Relaxed structures from a DFT study of C2H6 adsorbed on AlN(0001), with NH2 on three in four of the top Al atoms and NH3 on the rest

They can include metastable forms and reference structures, such as a clean host or a free molecule. Learned potentials proposed many of the starting structures, and made any amorphous part.

A slab (Al48C2H42N60), relaxed in r2SCAN+rVV10 with the first 57 atoms held:
152
Lattice="10.7517 0 0 -5.3759 9.3113 0 0 0 33" pbc="T T F"
H 1.787 0.009 5
H -0.886 1.552 5
H 1.786 3.095 5
H 7.163 3.113 5
H 4.49 4.656 5
H 1.787 6.216 5
H 7.163 6.199 5
H -0.885 7.759 5
H 1.787 9.303 5
N 7.169 0.002 6.022
N 4.48 1.552 6.023
N 9.854 1.552 6.022
N 1.793 3.106 6.022
N 7.169 3.103 6.022
N -0.896 4.656 6.023
N 4.478 4.656 6.022
N -3.583 6.209 6.023
N 1.793 6.206 6.022
N -0.897 7.76 6.023
N 4.48 7.759 6.023
N -3.583 9.31 6.023
Al 3.621 0.063 6.587
Al 0.896 1.552 6.617
Al 6.199 1.552 6.587
Al 3.62 3.041 6.587
Al -1.755 3.167 6.587
Al 0.823 4.656 6.587
Al 6.272 4.656 6.617
Al -1.755 6.144 6.587
Al 3.62 6.271 6.587
Al 0.896 7.76 6.617
Al 6.199 7.759 6.587
Al 3.621 9.248 6.587
N 3.584 0 8.482
N 8.96 0 8.482
N 0.896 1.552 8.482
N 6.272 1.552 8.482
N -1.792 3.104 8.482
N 3.584 3.104 8.482
N 0.896 4.656 8.482
N 6.272 4.656 8.482
N -1.792 6.207 8.482
N 3.584 6.207 8.482
N -4.48 7.759 8.482
N 0.896 7.759 8.482
Al 1.792 0 9.07
Al 7.168 0 9.07
Al -0.896 1.552 9.07
Al 4.48 1.552 9.07
Al 1.792 3.104 9.07
Al 7.168 3.104 9.07
Al -0.896 4.656 9.07
Al 4.48 4.656 9.07
Al -3.584 6.207 9.07
Al 1.792 6.207 9.07
Al -0.896 7.759 9.07
Al 4.48 7.759 9.07
N 1.791 0.007 10.945
N 7.162 6.203 10.945
N -0.889 7.757 10.946
N -0.892 1.549 10.951
N 4.48 1.554 10.958
N 1.787 3.103 10.951
N 7.169 3.108 10.951
N -0.895 4.654 10.958
N 4.483 4.651 10.951
N 1.794 6.212 10.951
N 4.478 7.759 10.958
N 1.787 9.31 10.951
Al 8.953 0.004 11.566
Al 0.895 1.554 11.582
Al 6.278 1.556 11.566
Al 3.575 3.107 11.567
Al 8.96 3.097 11.567
Al 0.902 4.661 11.568
Al 6.271 4.654 11.582
Al -1.798 6.211 11.553
Al 3.585 6.198 11.566
Al -4.473 7.762 11.552
Al 0.898 7.759 11.582
Al -1.792 9.304 11.552
N -1.805 6.212 13.428
N -4.469 7.768 13.426
N -1.788 9.298 13.427
N 3.572 9.309 13.45
N 0.895 1.553 13.461
N 6.274 1.564 13.45
N -1.783 3.095 13.451
N 3.564 3.099 13.453
N 0.901 4.675 13.453
N 6.27 4.654 13.461
N 3.597 6.192 13.452
N 0.898 7.759 13.461
Al 4.474 1.544 13.969
Al -0.9 4.664 13.97
Al 4.489 7.758 13.965
Al 1.802 0.004 14.061
Al 7.154 0.006 14.087
Al 9.858 1.538 14.089
Al 1.767 3.11 14.086
Al 7.178 3.113 14.089
Al 4.486 4.631 14.085
Al 1.81 6.225 14.086
Al 7.159 6.213 14.063
Al -0.897 7.749 14.063
N 7.004 0.047 15.931
N 1.876 0.105 15.921
N 9.89 1.385 15.933
N 4.424 1.466 15.901
N 1.578 3.163 15.929
N 7.299 3.216 15.932
N 4.534 4.44 15.928
N -0.942 4.748 15.902
N 7.035 6.229 15.925
N 1.951 6.359 15.93
N -0.854 7.634 15.924
N 4.584 7.748 15.892
H 1.021 0.567 16.228
H 5.213 0.883 16.209
H 3.52 1.025 16.175
H -1.841 4.355 16.211
H 7.063 5.26 16.241
H -0.875 5.753 16.175
H 5.42 7.185 16.164
H -0.029 8.139 16.244
H 4.699 8.719 16.209
H 4.52 2.416 16.269
H -0.167 4.192 16.271
H 3.716 7.356 16.265
H 7.189 0.897 16.441
H 9.064 1.095 16.434
H 7.958 2.627 16.418
H 1.789 4.031 16.4
H 3.677 4.185 16.399
H 2.602 5.747 16.4
H -2.936 6.663 16.403
H -1.619 8.096 16.4
H -3.518 8.528 16.409
H 1.96 8.553 16.447
H -0.352 2.081 16.463
H 1.889 2.391 16.504
H 6.443 3.305 16.465
H 5.047 5.093 16.505
H 1.128 6.472 16.508
H 3.335 8.707 18.35
H 0.315 0.304 18.498
H 5.718 7.86 18.616
C 5.373 8.77 19.112
C 3.862 8.764 19.305
H 8.898 0.358 19.811
H 3.539 7.911 19.906
H -4.859 8.841 20.068

A slab (Al48C2H42N60), relaxed in r2SCAN+rVV10 with the first 57 atoms held:
152
Lattice="10.7517 0 0 -5.3759 9.3113 0 0 0 33" pbc="T T F"
H 1.787 0.009 5
H -0.886 1.552 5
H 1.786 3.095 5
H 7.163 3.113 5
H 4.49 4.656 5
H 1.787 6.216 5
H 7.163 6.199 5
H -0.885 7.759 5
H 1.787 9.303 5
N 7.169 0.002 6.022
N 4.48 1.552 6.023
N 9.854 1.552 6.022
N 1.793 3.106 6.022
N 7.169 3.103 6.022
N -0.896 4.656 6.023
N 4.478 4.656 6.022
N -3.583 6.209 6.023
N 1.793 6.206 6.022
N -0.897 7.76 6.023
N 4.48 7.759 6.023
N -3.583 9.31 6.023
Al 3.621 0.063 6.587
Al 0.896 1.552 6.617
Al 6.199 1.552 6.587
Al 3.62 3.041 6.587
Al -1.755 3.167 6.587
Al 0.823 4.656 6.587
Al 6.272 4.656 6.617
Al -1.755 6.144 6.587
Al 3.62 6.271 6.587
Al 0.896 7.76 6.617
Al 6.199 7.759 6.587
Al 3.621 9.248 6.587
N 3.584 0 8.482
N 8.96 0 8.482
N 0.896 1.552 8.482
N 6.272 1.552 8.482
N -1.792 3.104 8.482
N 3.584 3.104 8.482
N 0.896 4.656 8.482
N 6.272 4.656 8.482
N -1.792 6.207 8.482
N 3.584 6.207 8.482
N -4.48 7.759 8.482
N 0.896 7.759 8.482
Al 1.792 0 9.07
Al 7.168 0 9.07
Al -0.896 1.552 9.07
Al 4.48 1.552 9.07
Al 1.792 3.104 9.07
Al 7.168 3.104 9.07
Al -0.896 4.656 9.07
Al 4.48 4.656 9.07
Al -3.584 6.207 9.07
Al 1.792 6.207 9.07
Al -0.896 7.759 9.07
Al 4.48 7.759 9.07
N 1.791 0.007 10.945
N 7.162 6.203 10.946
N -0.889 7.757 10.946
N -0.892 1.549 10.951
N 4.48 1.554 10.958
N 1.787 3.103 10.951
N 7.169 3.108 10.951
N -0.894 4.654 10.958
N 4.483 4.651 10.951
N 1.794 6.212 10.951
N 4.478 7.759 10.958
N 1.787 9.31 10.951
Al 8.953 0.003 11.566
Al 0.895 1.554 11.582
Al 6.278 1.556 11.567
Al 3.576 3.107 11.567
Al 8.96 3.097 11.566
Al 0.903 4.661 11.567
Al 6.271 4.654 11.582
Al -1.798 6.212 11.553
Al 3.585 6.199 11.567
Al -4.473 7.763 11.552
Al 0.898 7.759 11.583
Al -1.792 9.304 11.553
N -1.804 6.212 13.427
N -4.47 7.768 13.427
N -1.789 9.298 13.428
N 0.896 1.553 13.46
N 6.275 1.563 13.452
N -1.783 3.096 13.45
N 3.564 3.099 13.453
N 0.902 4.675 13.453
N 6.27 4.654 13.46
N 3.598 6.192 13.452
N 0.898 7.759 13.462
N 3.572 9.308 13.45
Al 4.474 1.544 13.97
Al -0.9 4.665 13.97
Al 4.489 7.758 13.967
Al 1.802 0.004 14.063
Al 7.155 0.005 14.09
Al 9.858 1.538 14.086
Al 1.768 3.11 14.086
Al 7.178 3.113 14.089
Al 4.486 4.631 14.085
Al 1.81 6.225 14.086
Al 7.159 6.213 14.06
Al -0.897 7.749 14.064
N 1.875 0.106 15.923
N 7.006 0.055 15.934
N 9.889 1.387 15.929
N 4.422 1.467 15.901
N 1.578 3.165 15.928
N 7.298 3.218 15.932
N 4.534 4.441 15.928
N -0.941 4.75 15.901
N 7.037 6.227 15.919
N 1.952 6.361 15.928
N -0.851 7.636 15.925
N 4.583 7.749 15.897
H 1.021 0.568 16.232
H 5.209 0.883 16.212
H 3.517 1.027 16.174
H -1.839 4.358 16.212
H 7.068 5.258 16.235
H -0.872 5.754 16.174
H 5.419 7.186 16.166
H -0.025 8.143 16.241
H 4.695 8.72 16.214
H 4.518 2.417 16.269
H -0.165 4.194 16.27
H 3.714 7.355 16.269
H 7.179 0.918 16.426
H 9.059 1.098 16.424
H 7.959 2.635 16.423
H 1.787 4.033 16.399
H 3.678 4.187 16.4
H 2.599 5.746 16.4
H -2.935 6.663 16.397
H -1.616 8.094 16.406
H -3.513 8.531 16.414
H -0.358 2.086 16.459
H 1.885 2.393 16.506
H 6.442 3.31 16.465
H 5.049 5.092 16.505
H 1.13 6.481 16.505
H 1.978 8.578 16.466
H -0.066 0.281 18.344
H 6.38 7.28 18.373
C -4.322 7.955 19.231
H 4.311 8.441 19.228
H -3.358 8.467 19.188
C 5.277 8.95 19.227
H -0.068 0.288 20.105
H 6.422 7.34 20.133

A slab (Al48C2H42N60), relaxed in r2SCAN+rVV10 with the first 57 atoms held:
152
Lattice="10.7517 0 0 -5.3759 9.3113 0 0 0 33" pbc="T T F"
H 1.787 0.009 5
H -0.886 1.552 5
H 1.786 3.095 5
H 7.163 3.113 5
H 4.49 4.656 5
H 1.787 6.216 5
H 7.163 6.199 5
H -0.885 7.759 5
H 1.787 9.303 5
N 7.169 0.002 6.022
N 4.48 1.552 6.023
N 9.854 1.552 6.022
N 1.793 3.106 6.022
N 7.169 3.103 6.022
N -0.896 4.656 6.023
N 4.478 4.656 6.022
N -3.583 6.209 6.023
N 1.793 6.206 6.022
N -0.897 7.76 6.023
N 4.48 7.759 6.023
N -3.583 9.31 6.023
Al 3.621 0.063 6.587
Al 0.896 1.552 6.617
Al 6.199 1.552 6.587
Al 3.62 3.041 6.587
Al -1.755 3.167 6.587
Al 0.823 4.656 6.587
Al 6.272 4.656 6.617
Al -1.755 6.144 6.587
Al 3.62 6.271 6.587
Al 0.896 7.76 6.617
Al 6.199 7.759 6.587
Al 3.621 9.248 6.587
N 3.584 0 8.482
N 8.96 0 8.482
N 0.896 1.552 8.482
N 6.272 1.552 8.482
N -1.792 3.104 8.482
N 3.584 3.104 8.482
N 0.896 4.656 8.482
N 6.272 4.656 8.482
N -1.792 6.207 8.482
N 3.584 6.207 8.482
N -4.48 7.759 8.482
N 0.896 7.759 8.482
Al 1.792 0 9.07
Al 7.168 0 9.07
Al -0.896 1.552 9.07
Al 4.48 1.552 9.07
Al 1.792 3.104 9.07
Al 7.168 3.104 9.07
Al -0.896 4.656 9.07
Al 4.48 4.656 9.07
Al -3.584 6.207 9.07
Al 1.792 6.207 9.07
Al -0.896 7.759 9.07
Al 4.48 7.759 9.07
N 1.791 0.007 10.945
N 7.162 6.203 10.945
N -0.889 7.756 10.946
N -0.892 1.549 10.951
N 4.48 1.554 10.957
N 1.787 3.103 10.951
N 7.169 3.108 10.951
N -0.895 4.654 10.958
N 4.483 4.651 10.951
N 1.794 6.212 10.951
N 4.478 7.759 10.958
N 1.787 9.31 10.951
Al 8.953 0.004 11.566
Al 0.895 1.554 11.582
Al 6.278 1.556 11.566
Al 3.575 3.107 11.567
Al 8.96 3.097 11.567
Al 0.902 4.661 11.567
Al 6.271 4.654 11.582
Al -1.798 6.211 11.553
Al 3.585 6.198 11.566
Al -4.473 7.762 11.552
Al 0.898 7.759 11.582
Al -1.792 9.304 11.552
N 6.274 1.564 13.45
N -1.805 6.211 13.428
N -4.47 7.768 13.426
N -1.788 9.298 13.427
N 3.572 9.308 13.45
N 0.895 1.553 13.461
N -1.783 3.095 13.451
N 3.564 3.099 13.452
N 0.901 4.675 13.453
N 6.27 4.654 13.461
N 3.597 6.192 13.451
N 0.898 7.758 13.461
Al 4.474 1.544 13.969
Al -0.9 4.664 13.971
Al 4.489 7.758 13.965
Al 1.802 0.003 14.061
Al 7.154 0.006 14.087
Al 9.858 1.538 14.089
Al 1.767 3.11 14.085
Al 7.178 3.113 14.089
Al 4.486 4.631 14.085
Al 1.809 6.224 14.086
Al 7.159 6.213 14.064
Al -0.897 7.749 14.064
N 7.003 0.045 15.93
N 1.876 0.104 15.921
N 9.891 1.384 15.934
N 4.425 1.465 15.9
N 1.579 3.164 15.929
N 7.299 3.215 15.932
N 4.533 4.44 15.928
N -0.944 4.747 15.902
N 7.034 6.228 15.925
N 1.95 6.359 15.93
N -0.855 7.633 15.925
N 4.585 7.747 15.893
H 1.021 0.568 16.225
H 5.215 0.883 16.207
H 3.522 1.024 16.175
H -1.842 4.353 16.21
H 7.063 5.259 16.241
H -0.878 5.752 16.175
H 5.42 7.184 16.166
H -0.031 8.139 16.245
H 4.698 8.717 16.21
H 4.52 2.416 16.269
H -0.167 4.192 16.271
H 3.715 7.354 16.265
H 7.192 0.891 16.446
H 9.066 1.092 16.435
H 7.957 2.624 16.418
H 1.787 4.033 16.399
H 3.677 4.184 16.399
H 2.601 5.746 16.399
H -2.938 6.663 16.405
H -1.622 8.095 16.4
H -3.523 8.527 16.408
H 1.956 8.547 16.442
H -0.352 2.08 16.464
H 1.889 2.392 16.504
H 6.443 3.304 16.465
H 5.048 5.091 16.506
H 1.126 6.47 16.507
H 3.292 8.72 18.322
H 0.337 0.159 18.451
H 5.585 7.743 18.763
C 5.306 8.729 19.142
C 3.797 8.869 19.279
H 8.896 0.549 19.643
H 3.388 8.137 19.979
H -4.946 8.865 20.104

A slab (Al48C2H42N60), relaxed in r2SCAN+rVV10 with the first 57 atoms held:
152
Lattice="10.7517 0 0 -5.3759 9.3113 0 0 0 33" pbc="T T F"
H 1.787 0.009 5
H -0.886 1.552 5
H 1.786 3.095 5
H 7.163 3.113 5
H 4.49 4.656 5
H 1.787 6.216 5
H 7.163 6.199 5
H -0.885 7.759 5
H 1.787 9.303 5
N 7.169 0.002 6.022
N 4.48 1.552 6.023
N 9.854 1.552 6.022
N 1.793 3.106 6.022
N 7.169 3.103 6.022
N -0.896 4.656 6.023
N 4.478 4.656 6.022
N -3.583 6.209 6.023
N 1.793 6.206 6.022
N -0.897 7.76 6.023
N 4.48 7.759 6.023
N -3.583 9.31 6.023
Al 3.621 0.063 6.587
Al 0.896 1.552 6.617
Al 6.199 1.552 6.587
Al 3.62 3.041 6.587
Al -1.755 3.167 6.587
Al 0.823 4.656 6.587
Al 6.272 4.656 6.617
Al -1.755 6.144 6.587
Al 3.62 6.271 6.587
Al 0.896 7.76 6.617
Al 6.199 7.759 6.587
Al 3.621 9.248 6.587
N 3.584 0 8.482
N 8.96 0 8.482
N 0.896 1.552 8.482
N 6.272 1.552 8.482
N -1.792 3.104 8.482
N 3.584 3.104 8.482
N 0.896 4.656 8.482
N 6.272 4.656 8.482
N -1.792 6.207 8.482
N 3.584 6.207 8.482
N -4.48 7.759 8.482
N 0.896 7.759 8.482
Al 1.792 0 9.07
Al 7.168 0 9.07
Al -0.896 1.552 9.07
Al 4.48 1.552 9.07
Al 1.792 3.104 9.07
Al 7.168 3.104 9.07
Al -0.896 4.656 9.07
Al 4.48 4.656 9.07
Al -3.584 6.207 9.07
Al 1.792 6.207 9.07
Al -0.896 7.759 9.07
Al 4.48 7.759 9.07
N 1.791 0.007 10.945
N 7.163 6.203 10.946
N -0.889 7.757 10.945
N -0.893 1.549 10.952
N 4.481 1.554 10.958
N 1.787 3.103 10.951
N 7.169 3.108 10.952
N -0.895 4.654 10.958
N 4.483 4.651 10.951
N 1.794 6.212 10.951
N 4.478 7.759 10.958
N 1.788 9.31 10.951
Al 8.954 0.003 11.567
Al 0.895 1.553 11.582
Al 6.278 1.556 11.567
Al 3.576 3.107 11.566
Al 8.96 3.097 11.567
Al 0.903 4.661 11.566
Al 6.271 4.654 11.582
Al -1.798 6.211 11.553
Al 3.586 6.199 11.566
Al -4.473 7.762 11.553
Al 0.898 7.759 11.582
Al -1.793 9.304 11.552
N -1.804 6.212 13.428
N -4.47 7.768 13.428
N -1.79 9.298 13.427
N 0.896 1.553 13.46
N 6.275 1.564 13.451
N -1.782 3.095 13.452
N 3.564 3.099 13.45
N 0.902 4.675 13.451
N 6.271 4.654 13.461
N 3.598 6.192 13.452
N 0.898 7.759 13.461
N 3.573 9.307 13.452
Al 4.474 1.543 13.967
Al -0.899 4.665 13.97
Al 4.49 7.757 13.97
Al 1.802 0.004 14.064
Al 7.155 0.004 14.089
Al 9.859 1.537 14.089
Al 1.768 3.11 14.082
Al 7.179 3.113 14.089
Al 4.486 4.63 14.083
Al 1.81 6.225 14.084
Al 7.16 6.213 14.064
Al -0.897 7.749 14.063
N 1.876 0.103 15.925
N 7.005 0.056 15.933
N 9.889 1.381 15.933
N 4.423 1.47 15.897
N 1.576 3.162 15.924
N 7.3 3.216 15.934
N 4.538 4.438 15.926
N -0.935 4.75 15.902
N 7.039 6.228 15.925
N 1.949 6.363 15.925
N -0.85 7.637 15.924
N 4.583 7.747 15.902
H 1.021 0.56 16.24
H 5.21 0.887 16.211
H 3.518 1.033 16.174
H -1.831 4.357 16.216
H 7.072 5.258 16.239
H -0.866 5.754 16.175
H 5.418 7.185 16.174
H -0.025 8.146 16.239
H 4.693 8.72 16.215
H 4.522 2.425 16.257
H -0.155 4.193 16.265
H 3.712 7.353 16.268
H 7.176 0.921 16.424
H 9.054 1.094 16.421
H 7.966 2.635 16.42
H 1.804 4.022 16.401
H 3.683 4.2 16.406
H 2.588 5.746 16.405
H -2.931 6.662 16.401
H -1.615 8.1 16.401
H -3.513 8.522 16.404
H -0.359 2.076 16.468
H 1.873 2.382 16.495
H 6.447 3.305 16.47
H 5.063 5.088 16.496
H 1.127 6.49 16.5
H 1.977 8.581 16.467
H 3.361 2.719 18.356
H 1.75 4.661 18.646
H 3.419 5.236 18.663
C 2.695 4.613 19.193
C 3.187 3.179 19.331
H 2.46 2.559 19.858
H 4.126 3.134 19.885
H 2.526 5.072 20.169
